Relaxed structures from a DFT study of these cases:
- RuO4 adsorbed on a full inhibitor layer of 2,2,6,6-tetramethyl-3,5-heptanedione (enol) (bound by Hthd → C11H19O2* + ½ H2; 1.9 per nm²) on bare Ru(0001)
- the reaction RuO4 → RuO3* + O* at a full inhibitor layer of 2,2,6,6-tetramethyl-3,5-heptanedione (enol) (bound by Hthd → C11H19O2* + ½ H2; 1.9 per nm²) on bare Ru(0001)
- RuO4 adsorbed on a full inhibitor layer of 2,2,6,6-tetramethyl-3,5-heptanedione (enol) (bound by Hthd → C11H19O2* + ½ H2; 1.9 per nm²), less one molecule per cell, on bare Ru(0001)

They can include metastable forms and reference structures, such as a clean host or a free molecule. Learned potentials proposed many of the starting structures, and made any amorphous part.

A slab (C22H38O8Ru101), relaxed in r2SCAN+rVV10 with the first 50 atoms held:
169
Lattice="13.485 0 0 -6.7425 11.6784 0 0 0 25" pbc="T T F"
Ru 0 1.557 6
Ru 2.697 1.557 6
Ru 5.394 1.557 6
Ru 8.091 1.557 6
Ru 10.788 1.557 6
Ru -1.349 3.893 6
Ru 1.348 3.893 6
Ru 4.045 3.893 6
Ru 6.742 3.893 6
Ru 9.439 3.893 6
Ru -2.697 6.229 6
Ru 0 6.229 6
Ru 2.697 6.229 6
Ru 5.394 6.229 6
Ru 8.091 6.229 6
Ru -4.046 8.564 6
Ru -1.349 8.564 6
Ru 1.348 8.564 6
Ru 4.045 8.564 6
Ru 6.742 8.564 6
Ru -5.394 10.9 6
Ru -2.697 10.9 6
Ru 0 10.9 6
Ru 2.697 10.9 6
Ru 5.394 10.9 6
Ru 1.348 0.779 8.126
Ru 4.045 0.779 8.126
Ru 6.742 0.779 8.126
Ru 9.439 0.779 8.126
Ru 12.136 0.779 8.126
Ru 0 3.114 8.126
Ru 2.697 3.114 8.126
Ru 5.394 3.114 8.126
Ru 8.091 3.114 8.126
Ru 10.788 3.114 8.126
Ru -1.349 5.45 8.126
Ru 1.348 5.45 8.126
Ru 4.045 5.45 8.126
Ru 6.742 5.45 8.126
Ru 9.439 5.45 8.126
Ru -2.697 7.786 8.126
Ru 0 7.786 8.126
Ru 2.697 7.786 8.126
Ru 5.394 7.786 8.126
Ru 8.091 7.786 8.126
Ru -4.046 10.121 8.126
Ru -1.349 10.121 8.126
Ru 1.348 10.121 8.126
Ru 4.045 10.121 8.126
Ru 6.742 10.121 8.126
Ru 8.085 1.552 10.247
Ru -1.346 3.898 10.243
Ru 1.344 3.897 10.245
Ru 0.001 6.219 10.242
Ru 2.696 6.226 10.25
Ru 5.393 6.228 10.24
Ru -1.349 8.553 10.244
Ru 1.35 8.569 10.241
Ru 6.745 8.568 10.248
Ru -2.693 10.906 10.241
Ru 2.703 1.548 10.27
Ru -0.003 1.56 10.268
Ru 5.393 1.553 10.255
Ru 10.791 1.554 10.254
Ru 4.044 3.891 10.254
Ru 6.746 3.89 10.252
Ru 9.437 3.896 10.252
Ru -2.698 6.229 10.255
Ru 8.093 6.231 10.256
Ru -4.047 8.577 10.265
Ru 4.046 8.568 10.256
Ru -5.388 10.896 10.272
Ru -0.001 10.917 10.26
Ru 2.699 10.9 10.261
Ru 5.387 10.891 10.263
Ru 1.354 0.777 12.283
Ru 9.391 0.791 12.28
Ru 12.133 0.77 12.309
Ru 2.705 3.119 12.287
Ru 8.105 3.129 12.28
Ru 10.759 3.122 12.278
Ru 5.397 3.151 12.294
Ru 9.396 5.45 12.295
Ru -1.376 5.465 12.347
Ru 1.382 5.474 12.346
Ru 4.067 5.473 12.276
Ru 6.761 5.463 12.282
Ru 5.399 7.738 12.274
Ru -2.729 7.78 12.293
Ru 0.02 7.795 12.266
Ru 2.692 7.802 12.288
Ru 8.097 7.768 12.286
Ru -4.024 10.13 12.315
Ru -1.309 10.072 12.287
Ru 1.361 10.112 12.286
Ru 6.743 10.1 12.341
Ru 6.724 0.774 12.369
Ru 0.008 3.111 12.358
Ru 4.026 10.118 12.388
Ru 4.007 0.791 12.467
O 6.14 0.853 14.346
O 0.03 3.095 14.289
H 5.36 3.885 14.268
O -1.428 5.531 14.296
O 1.419 5.649 14.289
O 12.022 0.787 14.388
O -1.338 9.873 14.369
O 6.472 9.873 14.438
C 4.836 1.093 14.452
H 2.967 3.389 14.452
C -2.905 11.63 14.49
C 4.133 10.397 14.625
H 9.031 2.193 14.653
H 6.268 6.835 14.66
H 3.711 7.117 14.703
H -3.866 7.998 14.821
C 5.293 9.534 14.784
C 11.056 0.135 14.87
C -2.389 10.344 14.89
H 2.914 0.227 14.981
H 10.688 2.788 14.972
Ru 0.03 4.745 15.112
H 3.24 9.991 15.076
C 5.514 3.376 15.25
H -2.169 7.677 15.241
H 6.549 3.045 15.31
H 2.32 2.042 15.423
C 9.827 2.267 15.407
C 3.108 2.794 15.377
C 4.525 2.238 15.461
H 1.556 11.598 15.505
C 6.327 7.375 15.615
H 7.289 7.886 15.647
C -3.11 8.084 15.614
C 3.84 7.588 15.685
C 5.163 8.35 15.77
H -5.045 10.089 15.766
C 10.218 0.877 15.92
H 2.964 8.208 15.881
H 5.34 4.173 15.978
C -2.954 9.544 16.064
H 9.447 2.878 16.231
H 2.937 3.503 16.193
C 8.959 0.128 16.352
H 6.294 6.634 16.417
H 3.84 6.787 16.43
H -3.435 7.464 16.453
C -4.298 10.067 16.564
H 12.032 1.681 16.821
O 0.066 4.712 16.8
H -0.945 9.202 16.828
H 5.748 1.194 16.921
C 4.767 1.67 16.87
H 2.445 10.871 16.867
H -4.223 11.065 17.001
H 8.4 0.755 17.052
H 4.005 0.935 17.133
C 11.177 1.072 17.116
C 5.267 9.008 17.164
C -1.899 9.59 17.186
H 6.174 9.61 17.248
H -4.666 9.397 17.346
H 4.402 9.64 17.367
H 11.541 0.119 17.502
H 4.728 2.472 17.61
H -1.749 10.604 17.557
H 10.64 1.583 17.917
H 5.3 8.224 17.924
H -2.238 8.967 18.016

A slab (C22H38O8Ru101), relaxed in r2SCAN+rVV10 with the first 50 atoms held:
169
Lattice="13.485 0 0 -6.7425 11.6784 0 0 0 25" pbc="T T F"
Ru 0 1.557 6
Ru 2.697 1.557 6
Ru 5.394 1.557 6
Ru 8.091 1.557 6
Ru 10.788 1.557 6
Ru -1.349 3.893 6
Ru 1.348 3.893 6
Ru 4.045 3.893 6
Ru 6.742 3.893 6
Ru 9.439 3.893 6
Ru -2.697 6.229 6
Ru 0 6.229 6
Ru 2.697 6.229 6
Ru 5.394 6.229 6
Ru 8.091 6.229 6
Ru -4.046 8.564 6
Ru -1.349 8.564 6
Ru 1.348 8.564 6
Ru 4.045 8.564 6
Ru 6.742 8.564 6
Ru -5.394 10.9 6
Ru -2.697 10.9 6
Ru 0 10.9 6
Ru 2.697 10.9 6
Ru 5.394 10.9 6
Ru 1.348 0.779 8.126
Ru 4.045 0.779 8.126
Ru 6.742 0.779 8.126
Ru 9.439 0.779 8.126
Ru 12.136 0.779 8.126
Ru 0 3.114 8.126
Ru 2.697 3.114 8.126
Ru 5.394 3.114 8.126
Ru 8.091 3.114 8.126
Ru 10.788 3.114 8.126
Ru -1.349 5.45 8.126
Ru 1.348 5.45 8.126
Ru 4.045 5.45 8.126
Ru 6.742 5.45 8.126
Ru 9.439 5.45 8.126
Ru -2.697 7.786 8.126
Ru 0 7.786 8.126
Ru 2.697 7.786 8.126
Ru 5.394 7.786 8.126
Ru 8.091 7.786 8.126
Ru -4.046 10.121 8.126
Ru -1.349 10.121 8.126
Ru 1.348 10.121 8.126
Ru 4.045 10.121 8.126
Ru 6.742 10.121 8.126
Ru 8.084 1.55 10.246
Ru -1.336 3.895 10.244
Ru 1.337 3.86 10.243
Ru 4.04 3.892 10.242
Ru 6.748 3.893 10.245
Ru -2.699 6.232 10.243
Ru -0.018 6.233 10.234
Ru 5.4 6.231 10.235
Ru 2.723 6.251 10.231
Ru -1.351 8.551 10.242
Ru 1.358 8.559 10.23
Ru -2.695 10.91 10.247
Ru -0.002 1.549 10.269
Ru 2.701 1.541 10.273
Ru 5.391 1.555 10.255
Ru 10.8 1.557 10.269
Ru 9.442 3.898 10.25
Ru 8.093 6.233 10.253
Ru -4.044 8.571 10.267
Ru 4.059 8.571 10.251
Ru 6.743 8.566 10.257
Ru -5.388 10.902 10.266
Ru -0.007 10.907 10.266
Ru 2.697 10.902 10.272
Ru 5.389 10.9 10.263
Ru 1.468 5.392 12.249
Ru 1.345 0.806 12.296
Ru 9.395 0.799 12.289
Ru 12.129 0.765 12.343
Ru 2.688 3.112 12.296
Ru 8.105 3.138 12.266
Ru 10.763 3.149 12.281
Ru 5.39 3.158 12.284
Ru 9.387 5.428 12.297
Ru 4.051 5.467 12.272
Ru 6.775 5.475 12.282
Ru 5.389 7.725 12.278
Ru -2.703 7.751 12.305
Ru 2.654 7.769 12.35
Ru 8.109 7.767 12.292
Ru -4.035 10.117 12.299
Ru -1.342 10.099 12.301
Ru 1.344 10.109 12.287
Ru 6.754 10.108 12.333
Ru 6.711 0.776 12.357
Ru 0.007 3.18 12.381
Ru 0.043 7.823 12.401
Ru 4.044 10.121 12.367
Ru 4.004 0.79 12.484
Ru -1.404 5.392 12.457
O -1.25 6.96 13.806
O 1.388 7.871 13.949
O -0.617 4.261 13.984
H 5.321 3.997 14.15
O 6.182 0.885 14.345
Ru 0.462 6.01 14.339
O 11.937 0.678 14.44
H 8.812 1.728 14.426
O 6.606 9.822 14.446
O -1.422 9.899 14.392
C 3.863 0.065 14.541
C 4.884 1.162 14.468
H 2.94 3.379 14.462
C 4.246 10.157 14.609
H 4.307 6.738 14.798
H 6.886 7.004 14.82
C 5.476 9.417 14.843
C 4.264 11.59 14.835
H 2.952 0.38 15.028
H 10.329 2.52 14.971
H 3.377 9.67 15.03
C -2.387 10.457 14.973
H 6.622 3.154 15.077
C 5.585 3.485 15.113
H -3.868 8.176 15.096
H 1.501 11.043 15.225
C 9.5 1.877 15.278
C 4.62 2.355 15.434
C 3.197 2.899 15.428
H 2.431 2.153 15.644
H -2.23 7.795 15.619
O 1.374 5.561 15.692
C 4.249 7.319 15.726
H 3.28 7.819 15.733
C 9.995 0.535 15.813
H 5.49 4.299 15.838
C 6.743 7.463 15.807
C -3.151 8.29 15.916
C 5.446 8.263 15.864
H 8.923 2.4 16.046
H 7.606 8.091 16.013
H -4.988 10.369 16.026
C 2.052 11.323 16.129
H 3.094 3.702 16.161
C -2.903 9.769 16.238
H 6.709 6.661 16.549
H 4.257 6.615 16.563
H 2.333 10.415 16.666
H 8.1 0.2 16.764
H -3.557 7.791 16.8
C -4.193 10.39 16.776
H 5.956 1.421 16.872
H 11.623 1.508 16.884
C 4.958 1.862 16.852
H -0.864 9.395 16.887
C 10.808 0.815 17.095
H -4.059 11.419 17.113
H 4.237 1.12 17.192
C 5.361 8.957 17.241
C -1.775 9.845 17.284
H 4.389 9.428 17.386
H 6.144 9.71 17.357
H 4.481 11.58 17.519
H 4.932 2.701 17.552
H -4.53 9.807 17.637
H -1.558 10.872 17.578
H 10.146 1.265 17.838
H 5.491 8.203 18.021
H -2.08 9.289 18.173
